Relaxed structures from a DFT study of P on Cu's site at the 1/2⟨110⟩ edge dislocation in Cu (Fm-3m)

They can include metastable forms and reference structures, such as a clean host or a free molecule. Learned potentials proposed many of the starting structures, and made any amorphous part.

The defect in the dipole's cell (Cu743P), relaxed in PBEsol with the first 504 atoms held:
744
Lattice="39.2928 0 0 0.0652 24.6673 2.1821 0 0 8.7284" pbc="T T T"
Cu 5.089 1.185 0.643
Cu 7.713 1.241 0.63
Cu 12.999 1.242 0.629
Cu 15.63 1.194 0.639
Cu 10.354 1.254 0.627
Cu 18.799 7.198 0.646
Cu 26.096 0.787 0.714
Cu 28.706 0.751 0.716
Cu 23.487 0.863 0.704
Cu 20.872 0.974 0.684
Cu 2.47 1.083 0.664
Cu 18.251 1.096 0.66
Cu 4.413 7.314 0.707
Cu 16.393 7.328 0.745
Cu 6.801 7.376 0.841
Cu 14.007 7.36 0.882
Cu 9.194 7.347 0.952
Cu 11.606 7.337 0.968
Cu 11.69 3.262 1.247
Cu 1.09 3.043 1.344
Cu 19.637 3.057 1.338
Cu 3.714 3.163 1.313
Cu 6.355 3.248 1.277
Cu 14.358 3.248 1.267
Cu 17.007 3.177 1.303
Cu 9.016 3.266 1.251
Cu 25.071 9.005 1.345
Cu 27.552 8.967 1.328
Cu 27.433 2.8 1.384
Cu 30.016 2.782 1.385
Cu 32.599 2.797 1.386
Cu 35.184 2.846 1.381
Cu 22.25 2.94 1.364
Cu 24.846 2.852 1.379
Cu 37.776 2.931 1.367
Cu 22.6 9.085 1.366
Cu 20.147 9.207 1.397
Cu 3.089 9.328 1.43
Cu 17.708 9.346 1.448
Cu 22.742 15.31 1.433
Cu 5.526 9.432 1.498
Cu 15.269 9.433 1.52
Cu 20.303 15.45 1.482
Cu 15.375 15.643 1.532
Cu 17.848 15.568 1.511
Cu 7.921 15.679 1.546
Cu 12.893 15.679 1.548
Cu 10.399 9.442 1.607
Cu 12.832 9.444 1.587
Cu 7.966 9.455 1.571
Cu 10.407 15.689 1.554
Cu 10.356 5.27 1.825
Cu 13.034 5.269 1.841
Cu 4.961 5.233 1.935
Cu 15.742 5.24 1.909
Cu 7.671 5.276 1.856
Cu 21.044 5.02 2.031
Cu 38.989 5.01 2.039
Cu 2.3 5.124 2.001
Cu 18.425 5.138 1.986
Cu 28.745 4.833 2.072
Cu 31.298 4.831 2.073
Cu 23.625 4.925 2.056
Cu 26.189 4.862 2.068
Cu 33.853 4.858 2.071
Cu 36.414 4.918 2.061
Cu 23.883 11.112 2.106
Cu 26.346 11.054 2.075
Cu 21.429 11.22 2.137
Cu 24.061 17.325 2.143
Cu 18.982 11.357 2.171
Cu 4.266 11.46 2.203
Cu 6.72 11.522 2.248
Cu 16.533 11.468 2.212
Cu 21.652 17.459 2.234
Cu 24.803 23.457 2.235
Cu 22.181 23.559 2.213
Cu 19.561 23.681 2.189
Cu 3.9 23.779 2.171
Cu 16.947 23.789 2.17
Cu 6.506 23.856 2.16
Cu 9.114 23.892 2.158
Cu 11.727 23.894 2.159
Cu 14.338 23.862 2.16
Cu 9.175 11.532 2.286
Cu 11.625 11.528 2.291
Cu 14.078 11.518 2.26
Cu 19.193 17.585 2.266
Cu 6.636 17.729 2.274
Cu 14.188 17.732 2.275
Cu 16.699 17.677 2.273
Cu 9.154 17.755 2.276
Cu 11.671 17.755 2.277
Cu 3.779 1.138 2.835
Cu 6.399 1.22 2.817
Cu 14.316 1.224 2.814
Cu 16.941 1.15 2.831
Cu 9.031 1.251 2.81
Cu 11.678 1.251 2.809
Cu 24.998 6.94 2.784
Cu 27.512 6.899 2.781
Cu 30.03 6.886 2.78
Cu 32.547 6.896 2.782
Cu 35.064 6.934 2.784
Cu 22.495 7.017 2.787
Cu 37.572 7.008 2.784
Cu 0.765 7.115 2.794
Cu 20.02 7.13 2.805
Cu 3.209 7.248 2.841
Cu 25.143 13.148 2.826
Cu 24.791 0.82 2.893
Cu 27.4 0.765 2.898
Cu 22.18 0.915 2.877
Cu 1.16 1.023 2.858
Cu 19.562 1.036 2.854
Cu 17.591 7.269 2.869
Cu 22.69 13.235 2.871
Cu 20.244 13.369 2.907
Cu 17.794 13.494 2.938
Cu 5.608 7.36 2.953
Cu 15.2 7.36 2.996
Cu 5.47 13.57 2.965
Cu 7.936 13.607 2.993
Cu 10.403 13.612 3.007
Cu 12.869 13.604 2.997
Cu 15.334 13.572 2.97
Cu 20.692 19.578 3.042
Cu 18.099 19.684 3.009
Cu 7.864 19.8 2.985
Cu 10.417 19.815 2.985
Cu 12.971 19.803 2.987
Cu 15.529 19.76 2.993
Cu 12.81 7.347 3.118
Cu 7.995 7.365 3.088
Cu 23.334 19.458 3.099
Cu 10.399 7.336 3.155
Cu 7.683 3.263 3.444
Cu 10.353 3.264 3.428
Cu 13.026 3.259 3.437
Cu 20.946 2.996 3.534
Cu 39.077 2.984 3.539
Cu 2.4 3.104 3.512
Cu 18.324 3.12 3.504
Cu 5.032 3.214 3.477
Cu 15.685 3.222 3.467
Cu 23.833 9.04 3.537
Cu 26.311 8.982 3.518
Cu 28.795 8.958 3.506
Cu 26.14 2.821 3.565
Cu 28.725 2.787 3.567
Cu 31.308 2.786 3.568
Cu 33.891 2.817 3.567
Cu 23.549 2.892 3.555
Cu 36.479 2.884 3.558
Cu 21.371 9.142 3.562
Cu 1.87 9.259 3.587
Cu 18.926 9.278 3.602
Cu 4.307 9.389 3.643
Cu 23.96 15.253 3.582
Cu 21.523 15.38 3.643
Cu 14.05 9.445 3.74
Cu 16.489 9.4 3.664
Cu 6.747 9.452 3.719
Cu 19.077 15.513 3.68
Cu 16.613 15.611 3.704
Cu 6.678 15.664 3.721
Cu 9.164 15.687 3.733
Cu 11.65 15.686 3.735
Cu 14.135 15.665 3.723
Cu 22.108 21.536 3.732
Cu 19.487 21.659 3.703
Cu 6.545 21.821 3.673
Cu 14.296 21.827 3.674
Cu 16.885 21.76 3.683
Cu 9.128 21.856 3.671
Cu 11.711 21.858 3.672
Cu 9.183 9.448 3.778
Cu 11.615 9.441 3.786
Cu 24.745 21.429 3.769
Cu 9.018 5.274 4.016
Cu 11.693 5.269 4.009
Cu 17.093 5.196 4.133
Cu 6.315 5.265 4.074
Cu 14.385 5.262 4.051
Cu 24.909 4.889 4.246
Cu 35.132 4.884 4.25
Cu 22.338 4.968 4.228
Cu 37.699 4.961 4.234
Cu 0.993 5.065 4.204
Cu 19.741 5.077 4.194
Cu 3.622 5.183 4.154
Cu 27.468 4.844 4.253
Cu 30.021 4.828 4.255
Cu 32.575 4.841 4.255
Cu 25.114 11.077 4.273
Cu 22.654 11.16 4.304
Cu 20.205 11.288 4.336
Cu 5.203 23.822 4.347
Cu 15.642 23.831 4.346
Cu 7.809 23.879 4.34
Cu 10.42 23.897 4.341
Cu 13.033 23.882 4.341
Cu 17.758 11.419 4.373
Cu 5.492 11.499 4.407
Cu 15.305 11.501 4.418
Cu 22.862 17.388 4.38
Cu 20.428 17.526 4.438
Cu 26.115 23.425 4.424
Cu 23.492 23.503 4.407
Cu 20.87 23.62 4.383
Cu 18.253 23.739 4.361
Cu 7.948 11.531 4.452
Cu 10.4 11.53 4.475
Cu 12.851 11.526 4.461
Cu 17.949 17.636 4.453
Cu 7.895 17.745 4.457
Cu 12.93 17.747 4.459
Cu 15.445 17.709 4.456
Cu 10.413 17.758 4.459
Cu 20.872 0.974 5.048
Cu 2.47 1.083 5.029
Cu 18.251 1.096 5.024
Cu 5.089 1.185 5.007
Cu 7.713 1.241 4.994
Cu 12.999 1.242 4.993
Cu 15.63 1.194 5.003
Cu 10.354 1.254 4.991
Cu 26.254 6.915 4.964
Cu 28.771 6.889 4.962
Cu 31.288 6.888 4.963
Cu 33.806 6.911 4.966
Cu 23.744 6.974 4.967
Cu 36.32 6.966 4.966
Cu 21.253 7.069 4.975
Cu 38.819 7.058 4.969
Cu 1.993 7.179 4.992
Cu 18.799 7.198 5.011
Cu 23.916 13.183 5.031
Cu 26.096 0.787 5.079
Cu 28.706 0.751 5.08
Cu 23.487 0.863 5.068
Cu 4.413 7.314 5.071
Cu 16.393 7.328 5.109
Cu 21.467 13.3 5.072
Cu 19.02 13.436 5.105
Cu 16.565 13.54 5.136
Cu 6.801 7.376 5.206
Cu 14.007 7.36 5.246
Cu 6.703 13.594 5.162
Cu 9.17 13.612 5.185
Cu 11.636 13.61 5.187
Cu 14.101 13.593 5.167
Cu 22.005 19.517 5.248
Cu 19.391 19.634 5.205
Cu 16.812 19.727 5.182
Cu 6.586 19.781 5.169
Cu 9.141 19.811 5.166
Cu 11.694 19.812 5.167
Cu 14.249 19.785 5.171
Cu 9.194 7.347 5.316
Cu 11.606 7.337 5.332
Cu 24.681 19.411 5.322
Cu 6.355 3.248 5.641
Cu 14.358 3.248 5.632
Cu 9.016 3.266 5.615
Cu 11.69 3.262 5.612
Cu 27.433 2.8 5.749
Cu 35.184 2.846 5.746
Cu 22.25 2.94 5.728
Cu 24.846 2.852 5.743
Cu 37.776 2.931 5.731
Cu 1.09 3.043 5.708
Cu 19.637 3.057 5.702
Cu 3.714 3.163 5.677
Cu 17.007 3.177 5.668
Cu 25.071 9.005 5.709
Cu 27.552 8.967 5.693
Cu 22.6 9.085 5.73
Cu 30.016 2.782 5.75
Cu 32.599 2.797 5.75
Cu 20.147 9.207 5.761
Cu 3.089 9.328 5.794
Cu 17.708 9.346 5.812
Cu 22.742 15.31 5.798
Cu 20.303 15.45 5.846
Cu 5.526 9.432 5.862
Cu 15.269 9.433 5.884
Cu 7.966 9.455 5.936
Cu 15.375 15.643 5.896
Cu 17.848 15.568 5.875
Cu 7.921 15.679 5.91
Cu 10.407 15.689 5.918
Cu 12.893 15.679 5.912
Cu 23.424 21.477 5.933
Cu 20.795 21.598 5.898
Cu 18.184 21.713 5.874
Cu 5.251 21.791 5.859
Cu 7.837 21.843 5.854
Cu 13.003 21.847 5.855
Cu 15.589 21.798 5.86
Cu 10.42 21.861 5.854
Cu 10.399 9.442 5.971
Cu 12.832 9.444 5.951
Cu 7.671 5.276 6.22
Cu 10.356 5.27 6.189
Cu 13.034 5.268 6.205
Cu 18.425 5.138 6.35
Cu 4.961 5.233 6.299
Cu 15.742 5.24 6.273
Cu 28.745 4.833 6.436
Cu 31.298 4.831 6.437
Cu 23.625 4.925 6.421
Cu 26.189 4.862 6.432
Cu 33.853 4.858 6.435
Cu 36.414 4.918 6.425
Cu 21.044 5.02 6.395
Cu 38.989 5.01 6.403
Cu 2.3 5.124 6.365
Cu 26.346 11.054 6.439
Cu 23.883 11.112 6.471
Cu 21.429 11.22 6.501
Cu 18.982 11.357 6.535
Cu 24.061 17.325 6.507
Cu 3.9 23.779 6.536
Cu 16.947 23.789 6.534
Cu 6.506 23.856 6.524
Cu 9.114 23.892 6.523
Cu 11.727 23.894 6.523
Cu 14.338 23.862 6.525
Cu 4.266 11.46 6.567
Cu 6.72 11.522 6.612
Cu 9.175 11.532 6.65
Cu 14.078 11.518 6.624
Cu 16.533 11.468 6.577
Cu 21.652 17.459 6.599
Cu 19.193 17.585 6.631
Cu 6.636 17.729 6.638
Cu 14.188 17.732 6.639
Cu 16.699 17.677 6.637
Cu 9.154 17.755 6.641
Cu 11.671 17.755 6.642
Cu 24.803 23.457 6.599
Cu 22.181 23.559 6.577
Cu 19.561 23.681 6.553
Cu 11.625 11.528 6.655
Cu 24.998 6.94 7.148
Cu 27.512 6.899 7.145
Cu 30.03 6.886 7.144
Cu 32.547 6.896 7.146
Cu 35.064 6.934 7.148
Cu 37.572 7.008 7.148
Cu 22.18 0.915 7.241
Cu 1.16 1.023 7.222
Cu 19.562 1.036 7.218
Cu 3.779 1.138 7.199
Cu 6.399 1.22 7.181
Cu 14.316 1.224 7.178
Cu 16.941 1.15 7.195
Cu 9.031 1.251 7.173
Cu 11.678 1.251 7.173
Cu 22.495 7.017 7.151
Cu 0.765 7.115 7.157
Cu 20.02 7.13 7.168
Cu 3.209 7.248 7.204
Cu 17.591 7.269 7.233
Cu 25.143 13.148 7.19
Cu 22.69 13.235 7.235
Cu 24.791 0.82 7.256
Cu 27.4 0.765 7.262
Cu 5.608 7.36 7.316
Cu 20.244 13.369 7.271
Cu 17.794 13.494 7.303
Cu 5.47 13.57 7.33
Cu 15.334 13.572 7.334
Cu 7.864 19.8 7.349
Cu 10.417 19.815 7.349
Cu 15.2 7.36 7.36
Cu 7.936 13.607 7.357
Cu 10.403 13.612 7.371
Cu 12.869 13.604 7.362
Cu 20.692 19.578 7.406
Cu 18.099 19.684 7.374
Cu 12.971 19.803 7.351
Cu 15.529 19.76 7.357
Cu 10.399 7.336 7.519
Cu 12.809 7.347 7.482
Cu 7.995 7.365 7.452
Cu 23.334 19.458 7.463
Cu 5.032 3.214 7.841
Cu 15.685 3.222 7.83
Cu 7.683 3.263 7.808
Cu 10.353 3.264 7.792
Cu 13.026 3.259 7.801
Cu 26.14 2.821 7.929
Cu 28.725 2.787 7.931
Cu 31.308 2.786 7.932
Cu 33.891 2.817 7.931
Cu 23.549 2.892 7.919
Cu 36.479 2.884 7.921
Cu 20.946 2.996 7.898
Cu 39.077 2.984 7.902
Cu 2.4 3.104 7.875
Cu 18.324 3.12 7.868
Cu 23.833 9.04 7.901
Cu 26.311 8.982 7.882
Cu 28.795 8.958 7.869
Cu 21.371 9.142 7.926
Cu 23.96 15.253 7.947
Cu 1.87 9.259 7.951
Cu 18.926 9.278 7.965
Cu 4.307 9.389 8.007
Cu 16.489 9.4 8.028
Cu 21.523 15.379 8.007
Cu 19.077 15.513 8.045
Cu 6.545 21.821 8.037
Cu 14.296 21.827 8.038
Cu 16.885 21.76 8.048
Cu 9.128 21.856 8.036
Cu 11.711 21.858 8.036
Cu 9.183 9.448 8.142
Cu 14.05 9.445 8.104
Cu 6.747 9.452 8.083
Cu 16.613 15.611 8.069
Cu 6.678 15.664 8.086
Cu 9.164 15.687 8.098
Cu 11.65 15.686 8.099
Cu 14.135 15.665 8.088
Cu 24.745 21.429 8.134
Cu 22.108 21.536 8.097
Cu 19.487 21.659 8.067
Cu 11.615 9.441 8.15
Cu 6.315 5.265 8.438
Cu 9.018 5.274 8.38
Cu 11.693 5.269 8.373
Cu 14.385 5.262 8.414
Cu 3.622 5.183 8.518
Cu 17.093 5.196 8.497
Cu 27.468 4.844 8.616
Cu 30.021 4.828 8.618
Cu 32.575 4.841 8.619
Cu 24.909 4.889 8.609
Cu 35.132 4.884 8.613
Cu 22.338 4.968 8.592
Cu 37.699 4.961 8.597
Cu 0.993 5.065 8.568
Cu 19.741 5.077 8.558
Cu 25.114 11.077 8.637
Cu 22.654 11.16 8.668
Cu 20.205 11.288 8.699
Cu 17.758 11.419 8.737
Cu 22.862 17.388 8.744
Cu 20.87 23.62 8.748
Cu 18.253 23.739 8.725
Cu 5.203 23.822 8.711
Cu 15.642 23.831 8.711
Cu 7.809 23.879 8.705
Cu 10.42 23.897 8.706
Cu 13.033 23.882 8.706
Cu 5.492 11.499 8.771
Cu 7.948 11.531 8.816
Cu 10.4 11.53 8.839
Cu 12.851 11.526 8.825
Cu 15.305 11.501 8.782
Cu 20.428 17.526 8.803
Cu 17.949 17.636 8.818
Cu 7.895 17.745 8.822
Cu 12.93 17.747 8.823
Cu 15.445 17.709 8.821
Cu 10.413 17.758 8.824
Cu 26.115 23.425 8.789
Cu 23.492 23.503 8.771
Cu 26.254 6.915 9.328
Cu 28.771 6.889 9.326
Cu 31.288 6.888 9.327
Cu 33.806 6.911 9.329
Cu 23.744 6.974 9.331
Cu 36.32 6.966 9.33
Cu 21.253 7.069 9.338
Cu 38.819 7.058 9.332
Cu 1.993 7.179 9.356
Cu 23.916 13.183 9.396
Cu 21.467 13.3 9.436
Cu 19.02 13.436 9.47
Cu 16.565 13.54 9.501
Cu 6.703 13.594 9.527
Cu 9.17 13.612 9.549
Cu 14.101 13.593 9.532
Cu 16.812 19.727 9.546
Cu 6.586 19.781 9.534
Cu 9.141 19.811 9.531
Cu 11.694 19.812 9.532
Cu 14.249 19.785 9.536
Cu 11.636 13.61 9.552
Cu 22.005 19.517 9.613
Cu 19.391 19.634 9.57
Cu 24.681 19.411 9.687
Cu 18.184 21.713 10.239
Cu 5.251 21.791 10.224
Cu 7.837 21.843 10.218
Cu 13.003 21.847 10.22
Cu 15.589 21.798 10.224
Cu 10.42 21.861 10.219
Cu 23.424 21.477 10.297
Cu 20.795 21.598 10.263
Cu 31.323 0.75 0.716
Cu 33.929 0.78 0.717
Cu 36.532 0.854 0.704
Cu 39.141 0.96 0.685
Cu 30.038 8.955 1.321
Cu 32.525 8.962 1.328
Cu 35.008 8.996 1.343
Cu 37.482 9.073 1.36
Cu 0.648 9.19 1.385
Cu 25.18 15.216 1.362
Cu 34.927 15.199 1.369
Cu 37.383 15.283 1.449
Cu 0.517 15.44 1.486
Cu 2.968 15.56 1.513
Cu 5.438 15.641 1.531
Cu 28.852 17.306 1.912
Cu 31.27 17.307 1.906
Cu 26.45 17.281 2.007
Cu 33.686 17.288 1.971
Cu 28.811 11.034 2.052
Cu 31.278 11.032 2.053
Cu 33.745 11.047 2.074
Cu 36.208 11.1 2.102
Cu 38.665 11.204 2.131
Cu 1.818 11.342 2.164
Cu 36.067 17.296 2.18
Cu 38.461 17.451 2.249
Cu 27.428 23.406 2.247
Cu 32.723 23.397 2.244
Cu 35.341 23.444 2.231
Cu 37.954 23.541 2.207
Cu 1.286 23.67 2.19
Cu 1.629 17.577 2.271
Cu 4.125 17.67 2.273
Cu 30.07 23.399 2.251
Cu 27.597 13.119 2.78
Cu 30.047 13.114 2.761
Cu 32.499 13.111 2.783
Cu 34.956 13.138 2.826
Cu 30.013 0.748 2.898
Cu 32.626 0.759 2.899
Cu 35.229 0.811 2.895
Cu 37.836 0.906 2.878
Cu 37.41 13.214 2.873
Cu 0.561 13.358 2.905
Cu 3.011 13.484 2.937
Cu 0.152 19.569 3.04
Cu 2.739 19.675 3.008
Cu 5.307 19.754 2.991
Cu 36.798 19.445 3.086
Cu 26.036 19.383 3.181
Cu 28.725 19.376 3.227
Cu 31.385 19.377 3.238
Cu 34.083 19.38 3.189
Cu 31.281 8.955 3.505
Cu 33.767 8.975 3.517
Cu 36.247 9.03 3.533
Cu 26.399 15.2 3.506
Cu 28.834 15.203 3.453
Cu 31.263 15.199 3.458
Cu 33.703 15.195 3.501
Cu 38.714 9.127 3.553
Cu 36.149 15.234 3.586
Cu 38.585 15.371 3.653
Cu 1.735 15.505 3.683
Cu 4.199 15.606 3.705
Cu 38.027 21.526 3.723
Cu 1.357 21.65 3.702
Cu 3.956 21.752 3.684
Cu 27.397 21.387 3.802
Cu 30.063 21.387 3.815
Cu 32.737 21.382 3.799
Cu 35.394 21.419 3.763
Cu 27.646 17.293 4.132
Cu 30.056 17.309 4.08
Cu 32.47 17.294 4.104
Cu 27.578 11.041 4.244
Cu 30.044 11.03 4.231
Cu 32.51 11.032 4.243
Cu 34.978 11.066 4.27
Cu 37.439 11.142 4.301
Cu 0.596 11.273 4.329
Cu 25.256 17.288 4.259
Cu 34.854 17.277 4.257
Cu 3.041 11.406 4.365
Cu 37.241 17.383 4.407
Cu 0.391 17.518 4.447
Cu 28.748 23.397 4.432
Cu 31.397 23.394 4.429
Cu 34.032 23.413 4.426
Cu 36.65 23.496 4.403
Cu 39.268 23.609 4.38
Cu 2.594 23.728 4.363
Cu 2.873 17.628 4.457
Cu 5.38 17.704 4.456
Cu 28.822 13.116 4.949
Cu 31.272 13.111 4.948
Cu 26.37 13.128 4.984
Cu 33.726 13.114 4.981
Cu 36.185 13.165 5.031
Cu 31.321 0.749 5.08
Cu 33.927 0.78 5.08
Cu 36.531 0.854 5.069
Cu 39.143 0.963 5.051
Cu 38.632 13.288 5.071
Cu 1.785 13.425 5.104
Cu 4.239 13.534 5.133
Cu 38.137 19.511 5.233
Cu 1.45 19.625 5.204
Cu 4.024 19.718 5.18
Cu 35.463 19.403 5.312
Cu 27.385 19.375 5.393
Cu 30.055 19.376 5.414
Cu 32.734 19.369 5.4
Cu 30.048 15.202 5.629
Cu 30.038 8.955 5.686
Cu 32.525 8.963 5.692
Cu 35.008 8.998 5.707
Cu 37.482 9.073 5.725
Cu 0.648 9.192 5.75
Cu 25.18 15.216 5.727
Cu 27.618 15.199 5.657
Cu 32.482 15.186 5.652
Cu 34.923 15.189 5.713
Cu 37.361 15.303 5.804
Cu 0.51 15.441 5.852
Cu 2.964 15.56 5.877
Cu 5.438 15.641 5.895
Cu 36.717 21.475 5.92
Cu 39.343 21.592 5.894
Cu 2.659 21.704 5.874
Cu 26.068 21.4 5.97
Cu 28.731 21.385 5.993
Cu 31.402 21.381 5.989
Cu 34.071 21.376 5.97
Cu 28.85 17.305 6.278
Cu 31.264 17.303 6.266
Cu 33.648 17.259 6.333
Cu 28.812 11.035 6.417
Cu 31.279 11.035 6.417
Cu 33.745 11.048 6.439
Cu 26.45 17.281 6.373
Cu 36.209 11.101 6.47
Cu 38.664 11.21 6.496
Cu 1.819 11.342 6.528
Cu 36.025 17.328 6.537
Cu 38.45 17.455 6.611
Cu 1.623 17.576 6.637
Cu 4.122 17.67 6.639
Cu 27.43 23.406 6.612
Cu 30.074 23.392 6.613
Cu 32.718 23.395 6.609
Cu 35.34 23.445 6.599
Cu 37.96 23.551 6.576
Cu 1.287 23.671 6.554
Cu 27.598 13.12 7.145
Cu 30.049 13.118 7.126
Cu 32.502 13.12 7.146
Cu 37.835 0.903 7.242
Cu 34.956 13.141 7.192
Cu 37.407 13.23 7.235
Cu 30.015 0.746 7.261
Cu 32.626 0.76 7.263
Cu 35.229 0.811 7.258
Cu 0.562 13.358 7.269
Cu 3.011 13.484 7.3
Cu 36.851 19.48 7.431
Cu 0.155 19.571 7.4
Cu 2.739 19.674 7.373
Cu 5.306 19.754 7.355
Cu 26.035 19.385 7.544
Cu 34.095 19.335 7.555
Cu 28.726 19.376 7.591
Cu 31.385 19.372 7.589
Cu 28.839 15.205 7.819
Cu 31.272 15.207 7.818
Cu 31.281 8.957 7.869
Cu 33.767 8.975 7.88
Cu 36.247 9.029 7.897
Cu 38.714 9.129 7.916
Cu 26.401 15.201 7.87
Cu 33.706 15.195 7.874
Cu 36.144 15.246 7.954
Cu 38.58 15.374 8.013
Cu 1.734 15.505 8.048
Cu 3.957 21.751 8.048
Cu 4.198 15.606 8.068
Cu 35.393 21.4 8.125
Cu 38.039 21.537 8.096
Cu 1.358 21.65 8.067
Cu 27.398 21.387 8.166
Cu 30.066 21.384 8.176
Cu 32.746 21.366 8.159
Cu 30.08 17.313 8.443
Cu 27.657 17.293 8.496
Cu 32.51 17.308 8.486
Cu 27.579 11.042 8.608
Cu 30.045 11.032 8.595
Cu 32.512 11.036 8.608
Cu 34.977 11.064 8.636
Cu 25.261 17.288 8.622
P 34.858 17.253 8.617
Cu 37.438 11.148 8.663
Cu 0.597 11.271 8.692
Cu 3.041 11.406 8.729
Cu 39.272 23.612 8.748
Cu 2.594 23.728 8.727
Cu 37.208 17.392 8.76
Cu 0.369 17.518 8.81
Cu 2.864 17.627 8.82
Cu 5.376 17.704 8.82
Cu 28.75 23.397 8.795
Cu 31.401 23.389 8.792
Cu 34.032 23.413 8.785
Cu 36.645 23.49 8.767
Cu 26.371 13.129 9.348
Cu 28.823 13.118 9.312
Cu 31.273 13.113 9.312
Cu 33.727 13.119 9.348
Cu 36.184 13.172 9.395
Cu 38.635 13.282 9.434
Cu 1.786 13.424 9.467
Cu 4.239 13.534 9.497
Cu 4.024 19.717 9.545
Cu 38.136 19.507 9.607
Cu 1.448 19.623 9.568
Cu 35.44 19.347 9.667
Cu 27.385 19.375 9.756
Cu 30.053 19.379 9.781
Cu 32.683 19.399 9.783
Cu 27.617 15.2 10.02
Cu 30.048 15.205 9.993
Cu 32.472 15.185 10.031
Cu 2.659 21.704 10.238
Cu 26.069 21.4 10.334
Cu 34.077 21.375 10.323
Cu 36.701 21.447 10.282
Cu 39.343 21.588 10.262
Cu 28.729 21.387 10.357
Cu 31.388 21.399 10.361
